Relaxed point defects in BeCd3Te4 (I-42m)

Each is one defect in a periodic cell, named by the atoms that it adds and removes. Nearby atoms may have rearranged, and its site needn't be the most stable one. Unless it was free, the lattice is the bulk crystal's, which may come from another functional.

One Cd vacancy (Be16Cd47Te64, charge -2), relaxed in r2SCAN:
127
Lattice="0 -12.6754 -12.5677 -12.6754 0 -12.5677 12.6754 0 -12.5677" pbc="T T T"
Cd -3.09 -12.568 -34.457
Cd -0.098 -9.586 -34.446
Te -1.662 -11.014 -32.671
Be 3.148 -9.523 -31.352
Cd 0.001 -6.366 -31.441
Te 1.659 -11.018 -30.18
Te -4.581 -10.934 -29.985
Te -1.742 -8.087 -29.99
Cd 3.085 -12.577 -28.4
Cd 0.099 -9.591 -28.403
Cd 9.503 -12.67 -28.269
Cd -6.324 -9.524 -28.294
Cd 6.33 -9.513 -28.268
Cd -3.156 -6.349 -28.295
Cd 3.163 -6.347 -28.27
Cd 0.007 -3.17 -28.267
Te -7.762 -11.251 -26.564
Te -1.408 -11.269 -26.633
Te 4.903 -11.285 -26.599
Te -4.919 -7.757 -26.575
Te 1.39 -7.771 -26.6
Te -1.427 -4.913 -26.565
Cd -3.141 -9.536 -25.202
Cd 3.166 -9.508 -25.2
Be 6.334 -12.67 -25.13
Cd -9.534 -9.536 -25.11
Cd 9.507 -9.505 -25.116
Be -6.338 -6.338 -25.128
Be 0.004 -6.341 -25.131
Be 6.335 -6.339 -25.125
Cd 3.169 -3.171 -25.118
Cd -3.142 -3.141 -25.11
Be -0.002 0 -25.082
Te 7.774 -11.27 -23.684
Te -4.903 -11.244 -23.711
Te 1.43 -11.249 -23.718
Te -7.766 -7.767 -23.702
Te -1.433 -7.774 -23.712
Te 4.9 -7.776 -23.712
Te -4.909 -4.91 -23.702
Te 1.406 -4.904 -23.685
Te -11.257 -11.256 -23.642
Te -1.419 -1.421 -23.642
Cd 3.174 -12.668 -22.007
Cd -6.35 -9.524 -21.988
Cd 0.007 -9.508 -22.01
Cd 6.345 -9.509 -22.008
Cd -3.155 -6.33 -21.987
Cd 3.165 -6.334 -22.007
Cd 0.104 -3.098 -21.89
Cd 3.086 -0.108 -21.886
Te -8.104 -10.921 -20.295
Te -1.751 -10.928 -20.295
Te 4.59 -10.929 -20.288
Te -10.917 -8.091 -20.292
Te -4.587 -8.093 -20.292
Te 1.744 -8.087 -20.289
Te 8.077 -8.079 -20.301
Te -8.088 -4.581 -20.29
Te -1.758 -4.578 -20.292
Te 4.593 -4.599 -20.3
Te -4.574 -1.752 -20.293
Te 1.654 -1.664 -20.105
Be 9.531 -9.527 -18.91
Cd -0.004 -6.304 -18.872
Cd 6.336 -6.338 -18.895
Be 3.14 -3.148 -18.91
Cd -6.299 0.001 -18.872
Cd 6.297 0.001 -18.875
Be -3.171 -9.508 -18.839
Be 3.168 -9.507 -18.845
Cd -6.338 -6.339 -18.846
Be -9.505 -3.166 -18.839
Be -3.152 -3.151 -18.781
Be 9.505 -3.167 -18.846
Te -1.663 -1.663 -17.603
Te -4.602 -10.941 -17.417
Te 1.738 -10.938 -17.411
Te -8.069 -8.07 -17.401
Te -1.738 -8.079 -17.415
Te 4.595 -8.082 -17.417
Te -10.938 -4.596 -17.415
Te -4.608 -4.608 -17.401
Te 1.739 -4.588 -17.417
Te 8.079 -4.595 -17.418
Te -8.074 -1.735 -17.415
Te 4.582 -1.745 -17.421
Cd -0.108 -3.095 -15.824
Cd -3.092 -0.106 -15.824
Cd -0.007 -9.507 -15.699
Cd -3.167 -6.334 -15.701
Cd 3.152 -6.329 -15.727
Cd -6.332 -3.167 -15.699
Cd 6.324 -3.155 -15.726
Cd -9.505 -0.007 -15.701
Te 1.403 -1.409 -14.066
Te -1.421 -11.257 -13.987
Te -4.916 -7.765 -13.994
Te 1.424 -7.763 -13.995
Te -7.765 -4.915 -13.996
Te -1.398 -4.911 -14.024
Te 4.917 -4.919 -14.008
Te -11.258 -1.418 -13.986
Te -4.91 -1.396 -14.024
Te 7.759 -1.426 -13.996
Be -0.007 -6.34 -12.557
Cd -3.171 -3.171 -12.625
Cd 3.139 -3.141 -12.636
Be -6.34 -0.007 -12.558
Be -0.001 -0.001 -12.6
Te -1.402 -7.781 -11.109
Te -4.905 -4.905 -11.141
Te 1.432 -4.903 -11.144
Te -7.779 -1.407 -11.112
Te -1.43 -1.429 -11.15
Te 4.902 -1.434 -11.145
Cd -3.166 -6.348 -9.44
Cd 3.159 -6.343 -9.421
Cd -6.35 -3.17 -9.439
Cd -0.006 -3.17 -9.442
Cd 6.352 -3.152 -9.421
Cd -3.172 -0.01 -9.439
Te -1.749 -4.587 -7.724
Te -4.594 -1.747 -7.722
Te 1.75 -1.748 -7.728
Cd 0 0 -6.305
Te -1.739 -1.738 -4.844
